Relaxed surfaces of Ba4HfPd2O8 (Immm)

Miller indices refer to the conventional cell with roughly a = 4.0 Å, b = 4.1 Å, c = 29.6 Å. A slab's termination, or an adsorbate's site, needn't be the most stable one. Unless it was free, the lattice is the bulk crystal's, which may come from another functional.

A (001) slab (4 Ba, 1 Hf, 8 O and 2 Pd atoms), relaxed in r2SCAN:
15
Lattice="4.0399 0 0 0 4.1259 0 0 0 28.1172" pbc="T T F"
O 0 0 7.909
Ba 2.02 2.063 8.058
Pd 0 0 9.915
O 0 2.063 9.88
O 0 0 11.972
Ba 2.02 2.063 11.965
Hf 0 0 14.059
O 2.02 0 14.059
O 0 2.063 14.059
O 0 0 16.145
Ba 2.02 2.063 16.152
Pd 0 0 18.202
O 0 2.063 18.237
Ba 2.02 2.063 20.059
O 0 0 20.208

A (001) slab with CO added as an adsorbate (16 Ba, 1 C, 4 Hf, 33 O and 8 Pd atoms), relaxed in r2SCAN with the first 36 atoms held:
62
Lattice="0 8.2518 0 -8.0798 -4.1259 0 0 0 28.1172" pbc="T T F"
O -4.04 0 6.659
O 0 0 6.659
O -4.04 4.126 6.659
O 0 4.126 6.659
Ba -6.06 -2.063 6.808
Ba -6.06 2.063 6.808
Ba -2.02 2.063 6.808
Ba -2.02 6.189 6.808
O -4.04 -2.063 8.63
O -4.04 2.063 8.63
O 0 2.063 8.63
O 0 6.189 8.63
Pd -4.04 0 8.665
Pd 0 0 8.665
Pd -4.04 4.126 8.665
Pd 0 4.126 8.665
Ba -6.06 -2.063 10.715
O -4.04 0 10.722
O 0 0 10.722
Ba -6.06 2.063 10.715
Ba -2.02 2.063 10.715
O -4.04 4.126 10.722
O 0 4.126 10.722
Ba -2.02 6.189 10.715
O -4.04 -2.063 12.809
O -6.06 0 12.809
Hf -4.04 0 12.809
O -2.02 0 12.809
Hf 0 0 12.809
O -4.04 2.063 12.809
O 0 2.063 12.809
O -6.06 4.126 12.809
Hf -4.04 4.126 12.809
O -2.02 4.126 12.809
Hf 0 4.126 12.809
O 0 6.189 12.809
Ba -6.065 -2.07 14.933
O -8.05 0.027 14.908
O -4.059 -0.027 14.887
Ba -6.059 2.069 14.883
Ba -2.011 2.055 14.902
O -4.029 4.153 14.894
Ba -2.035 6.197 14.919
O -0.003 8.227 14.901
O -3.902 2.06 16.849
Pd -4.101 0.006 16.934
Pd -4.103 4.115 16.945
O -7.869 -2.065 17.015
Pd -0.068 -0.001 16.978
Pd -0.068 4.124 16.95
O -4.21 -2.066 17.11
O -0.303 6.189 17.113
Ba -6.078 -2.149 18.933
O -4.088 0.067 18.934
Ba -2.199 1.936 18.897
Ba -6.073 2.139 18.855
Ba -2.242 6.293 18.924
O -0.126 0.019 18.981
O -4.231 4.047 18.951
O -0.581 4.098 18.978
C -0.15 4.154 20.242
O -7 0.077 20.454

A (001) slab with CO added as an adsorbate (16 Ba, 1 C, 4 Hf, 33 O and 8 Pd atoms), relaxed in r2SCAN with the first 36 atoms held:
62
Lattice="0 8.2518 0 -8.0798 -4.1259 0 0 0 28.1172" pbc="T T F"
O -4.04 0 6.659
O 0 0 6.659
O -4.04 4.126 6.659
O 0 4.126 6.659
Ba -6.06 -2.063 6.808
Ba -6.06 2.063 6.808
Ba -2.02 2.063 6.808
Ba -2.02 6.189 6.808
O -4.04 -2.063 8.63
O -4.04 2.063 8.63
O 0 2.063 8.63
O 0 6.189 8.63
Pd -4.04 0 8.665
Pd 0 0 8.665
Pd -4.04 4.126 8.665
Pd 0 4.126 8.665
Ba -6.06 -2.063 10.715
O -4.04 0 10.722
O 0 0 10.722
Ba -6.06 2.063 10.715
Ba -2.02 2.063 10.715
O -4.04 4.126 10.722
O 0 4.126 10.722
Ba -2.02 6.189 10.715
O -4.04 -2.063 12.809
O -6.06 0 12.809
Hf -4.04 0 12.809
O -2.02 0 12.809
Hf 0 0 12.809
O -4.04 2.063 12.809
O 0 2.063 12.809
O -6.06 4.126 12.809
Hf -4.04 4.126 12.809
O -2.02 4.126 12.809
Hf 0 4.126 12.809
O 0 6.189 12.809
Ba -6.08 -2.083 14.895
O -3.998 -0.073 14.927
O -8.056 0.026 14.893
Ba -6.093 2.071 14.907
Ba -2.041 2.078 14.89
O -4.037 4.21 14.891
Ba -1.998 6.183 14.941
O -0.005 8.205 14.888
O -0.17 2.036 16.787
O -4.234 2.078 16.783
Pd -4.02 0.036 16.927
Pd -8.002 4.127 16.945
Pd -8.002 -0.054 16.951
Pd -3.961 4.136 16.956
O -7.927 2.036 17.117
O -3.807 6.221 17.227
Ba -1.861 1.978 18.869
Ba -6.038 2.252 18.876
O -3.871 4.002 18.944
O -7.858 4.229 18.94
Ba -5.987 -2.082 18.965
O -8.009 -0.172 18.96
O -4.361 0.216 18.975
Ba -1.808 5.898 18.969
C -3.506 -0.278 19.942
O -4.069 -1.063 20.735

A (001) slab with CO added as an adsorbate (16 Ba, 1 C, 4 Hf, 33 O and 8 Pd atoms), relaxed in r2SCAN with the first 36 atoms held:
62
Lattice="0 8.2518 0 -8.0798 -4.1259 0 0 0 28.1172" pbc="T T F"
O -4.04 0 6.659
O 0 0 6.659
O -4.04 4.126 6.659
O 0 4.126 6.659
Ba -6.06 -2.063 6.808
Ba -6.06 2.063 6.808
Ba -2.02 2.063 6.808
Ba -2.02 6.189 6.808
O -4.04 -2.063 8.63
O -4.04 2.063 8.63
O 0 2.063 8.63
O 0 6.189 8.63
Pd -4.04 0 8.665
Pd 0 0 8.665
Pd -4.04 4.126 8.665
Pd 0 4.126 8.665
Ba -6.06 -2.063 10.715
O -4.04 0 10.722
O 0 0 10.722
Ba -6.06 2.063 10.715
Ba -2.02 2.063 10.715
O -4.04 4.126 10.722
O 0 4.126 10.722
Ba -2.02 6.189 10.715
O -4.04 -2.063 12.809
O -6.06 0 12.809
Hf -4.04 0 12.809
O -2.02 0 12.809
Hf 0 0 12.809
O -4.04 2.063 12.809
O 0 2.063 12.809
O -6.06 4.126 12.809
Hf -4.04 4.126 12.809
O -2.02 4.126 12.809
Hf 0 4.126 12.809
O 0 6.189 12.809
Ba -6.069 -2.077 14.926
O -4.019 -0.07 14.921
O -8.063 0.054 14.897
Ba -6.071 2.076 14.889
Ba -1.989 2.075 14.887
O -4.059 4.191 14.89
Ba -2.026 6.179 14.929
O -0.011 8.189 14.891
O -8.009 -2.077 16.799
O -3.883 2.065 16.75
Pd -4.169 0.04 16.915
Pd -0.061 -0.006 16.948
Pd -4.141 4.11 16.952
Pd -0.064 4.105 16.958
O -0.223 6.175 17.136
O -4.186 -2.043 17.228
Ba -2.065 1.987 18.825
O -4.626 0.23 18.923
Ba -6.343 2.242 18.931
O -4.201 3.971 18.943
Ba -6.232 -2.091 18.961
O -0.052 0.073 18.951
O -0.194 4.014 18.962
Ba -2.112 5.915 18.959
C -3.777 -0.216 19.923
O -4.36 -0.925 20.768

A (001) slab with CO added as an adsorbate (16 Ba, 1 C, 4 Hf, 33 O and 8 Pd atoms), relaxed in r2SCAN with the first 36 atoms held:
62
Lattice="0 8.2518 0 -8.0798 -4.1259 0 0 0 28.1172" pbc="T T F"
O -4.04 0 6.659
O 0 0 6.659
O -4.04 4.126 6.659
O 0 4.126 6.659
Ba -6.06 -2.063 6.808
Ba -6.06 2.063 6.808
Ba -2.02 2.063 6.808
Ba -2.02 6.189 6.808
O -4.04 -2.063 8.63
O -4.04 2.063 8.63
O 0 2.063 8.63
O 0 6.189 8.63
Pd -4.04 0 8.665
Pd 0 0 8.665
Pd -4.04 4.126 8.665
Pd 0 4.126 8.665
Ba -6.06 -2.063 10.715
O -4.04 0 10.722
O 0 0 10.722
Ba -6.06 2.063 10.715
Ba -2.02 2.063 10.715
O -4.04 4.126 10.722
O 0 4.126 10.722
Ba -2.02 6.189 10.715
O -4.04 -2.063 12.809
O -6.06 0 12.809
Hf -4.04 0 12.809
O -2.02 0 12.809
Hf 0 0 12.809
O -4.04 2.063 12.809
O 0 2.063 12.809
O -6.06 4.126 12.809
Hf -4.04 4.126 12.809
O -2.02 4.126 12.809
Hf 0 4.126 12.809
O 0 6.189 12.809
Ba -6.039 -2.046 14.921
O -8.063 -0.082 14.891
O -4.033 -0.006 14.889
O -0.025 0.081 14.923
Ba -6.058 2.049 14.907
Ba -2.034 2.073 14.9
O -4.053 4.141 14.894
Ba -2.031 6.177 14.907
O -0.142 6.184 16.786
Pd -3.986 0.011 16.947
O -4.195 2.076 16.906
Pd -7.967 4.099 16.92
Pd -8 -0.004 16.957
Pd -3.999 4.143 16.954
O -3.793 6.204 17.032
O -7.904 -2.087 17.23
O -3.977 0.032 18.948
O -7.977 0.118 18.947
Ba -5.864 1.893 18.912
Ba -2.015 2.276 18.9
O -7.522 3.94 18.931
Ba -1.948 6.235 18.872
Ba -5.871 -2.031 18.978
O -3.9 4.138 18.962
C -0.273 0.267 19.946
O -7.744 -3.172 20.79

A (001) slab (16 Ba, 4 Hf, 32 O and 8 Pd atoms), relaxed in r2SCAN with the first 36 atoms held:
60
Lattice="0 8.2518 0 -8.0798 -4.1259 0 0 0 28.1172" pbc="T T F"
O -4.04 0 6.659
O 0 0 6.659
O -4.04 4.126 6.659
O 0 4.126 6.659
Ba -6.06 -2.063 6.808
Ba -6.06 2.063 6.808
Ba -2.02 2.063 6.808
Ba -2.02 6.189 6.808
O -4.04 -2.063 8.63
O -4.04 2.063 8.63
O 0 2.063 8.63
O 0 6.189 8.63
Pd -4.04 0 8.665
Pd 0 0 8.665
Pd -4.04 4.126 8.665
Pd 0 4.126 8.665
Ba -6.06 -2.063 10.715
O -4.04 0 10.722
O 0 0 10.722
Ba -6.06 2.063 10.715
Ba -2.02 2.063 10.715
O -4.04 4.126 10.722
O 0 4.126 10.722
Ba -2.02 6.189 10.715
O -4.04 -2.063 12.809
O -6.06 0 12.809
Hf -4.04 0 12.809
O -2.02 0 12.809
Hf 0 0 12.809
O -4.04 2.063 12.809
O 0 2.063 12.809
O -6.06 4.126 12.809
Hf -4.04 4.126 12.809
O -2.02 4.126 12.809
Hf 0 4.126 12.809
O 0 6.189 12.809
Ba -6.053 -2.063 14.916
O -4.048 -0.04 14.898
Ba -6.056 2.063 14.878
Ba -2.003 2.063 14.887
O 0 4.148 14.898
O -4.048 4.166 14.898
Ba -2.031 6.189 14.905
O 0 8.229 14.899
O -3.917 2.063 16.806
O -7.896 -2.064 16.933
Pd -4.078 0.011 16.962
Pd -0.027 -0.003 16.963
Pd -4.078 4.115 16.962
Pd -0.027 4.128 16.963
O -0.257 6.188 17.037
O -4.154 -2.063 17.159
Ba -6.108 2.062 18.799
Ba -2.063 2.062 18.798
Ba -6.13 -2.062 18.868
Ba -2.095 6.189 18.859
O -0.043 0.012 18.974
O -4.097 0.106 18.971
O -4.095 4.018 18.971
O -0.041 4.11 18.974

A (001) slab (16 Ba, 4 Hf, 32 O and 8 Pd atoms), relaxed in HSE06+D4 with the first 36 atoms held:
60
Lattice="0 8.2518 0 -8.0798 -4.1259 0 0 0 28.1172" pbc="T T F"
O -4.04 0 6.659
O 0 0 6.659
O -4.04 4.126 6.659
O 0 4.126 6.659
Ba -6.06 -2.063 6.808
Ba -6.06 2.063 6.808
Ba -2.02 2.063 6.808
Ba -2.02 6.189 6.808
O -4.04 -2.063 8.63
O -4.04 2.063 8.63
O 0 2.063 8.63
O 0 6.189 8.63
Pd -4.04 0 8.665
Pd 0 0 8.665
Pd -4.04 4.126 8.665
Pd 0 4.126 8.665
Ba -6.06 -2.063 10.715
O -4.04 0 10.722
O 0 0 10.722
Ba -6.06 2.063 10.715
Ba -2.02 2.063 10.715
O -4.04 4.126 10.722
O 0 4.126 10.722
Ba -2.02 6.189 10.715
O -4.04 -2.063 12.809
O -6.06 0 12.809
Hf -4.04 0 12.809
O -2.02 0 12.809
Hf 0 0 12.809
O -4.04 2.063 12.809
O 0 2.063 12.809
O -6.06 4.126 12.809
Hf -4.04 4.126 12.809
O -2.02 4.126 12.809
Hf 0 4.126 12.809
O 0 6.189 12.809
Ba -6.06 -2.063 14.868
O -4.04 0 14.88
O 0 0 14.88
Ba -6.06 2.063 14.868
Ba -2.02 2.063 14.868
O -4.04 4.126 14.88
O 0 4.126 14.88
Ba -2.02 6.189 14.868
O -4.04 -2.063 16.949
Pd -4.04 0 16.917
Pd 0 0 16.917
O -4.04 2.063 16.949
O 0 2.063 16.949
Pd -4.04 4.126 16.917
Pd 0 4.126 16.917
O 0 6.189 16.949
Ba -6.06 -2.063 18.758
Ba -6.06 2.063 18.758
Ba -2.02 2.063 18.758
Ba -2.02 6.189 18.758
O -4.04 0 18.902
O 0 0 18.902
O -4.04 4.126 18.902
O 0 4.126 18.902

A (001) slab with CO added as an adsorbate (16 Ba, 1 C, 4 Hf, 33 O and 8 Pd atoms), relaxed in HSE06+D4 with the first 36 atoms held:
62
Lattice="0 8.2518 0 -8.0798 -4.1259 0 0 0 28.1172" pbc="T T F"
O -4.04 0 6.659
O 0 0 6.659
O -4.04 4.126 6.659
O 0 4.126 6.659
Ba -6.06 -2.063 6.808
Ba -6.06 2.063 6.808
Ba -2.02 2.063 6.808
Ba -2.02 6.189 6.808
O -4.04 -2.063 8.63
O -4.04 2.063 8.63
O 0 2.063 8.63
O 0 6.189 8.63
Pd -4.04 0 8.665
Pd 0 0 8.665
Pd -4.04 4.126 8.665
Pd 0 4.126 8.665
Ba -6.06 -2.063 10.715
O -4.04 0 10.722
O 0 0 10.722
Ba -6.06 2.063 10.715
Ba -2.02 2.063 10.715
O -4.04 4.126 10.722
O 0 4.126 10.722
Ba -2.02 6.189 10.715
O -4.04 -2.063 12.809
O -6.06 0 12.809
Hf -4.04 0 12.809
O -2.02 0 12.809
Hf 0 0 12.809
O -4.04 2.063 12.809
O 0 2.063 12.809
O -6.06 4.126 12.809
Hf -4.04 4.126 12.809
O -2.02 4.126 12.809
Hf 0 4.126 12.809
O 0 6.189 12.809
Ba -6.075 -2.084 14.866
O -3.989 -0.07 14.911
O -8.053 0.024 14.876
Ba -6.095 2.073 14.875
Ba -2.03 2.074 14.866
O -4.047 4.21 14.872
Ba -2.005 6.185 14.909
O -0.014 8.206 14.873
O -4.21 2.072 16.743
O -0.127 2.038 16.77
Pd -8.021 -0.048 16.907
Pd -4.059 0.037 16.882
Pd -8.013 4.126 16.903
Pd -3.983 4.13 16.908
O -7.971 2.039 17.04
O -3.869 6.224 17.15
Ba -1.847 1.982 18.804
Ba -6.056 2.265 18.803
Ba -6.014 -2.081 18.897
O -8.05 -0.163 18.895
O -4.419 0.212 18.893
O -3.883 3.988 18.873
O -7.847 4.233 18.876
Ba -1.852 5.876 18.899
C -3.53 -0.279 19.8
O -4.041 -1.069 20.616
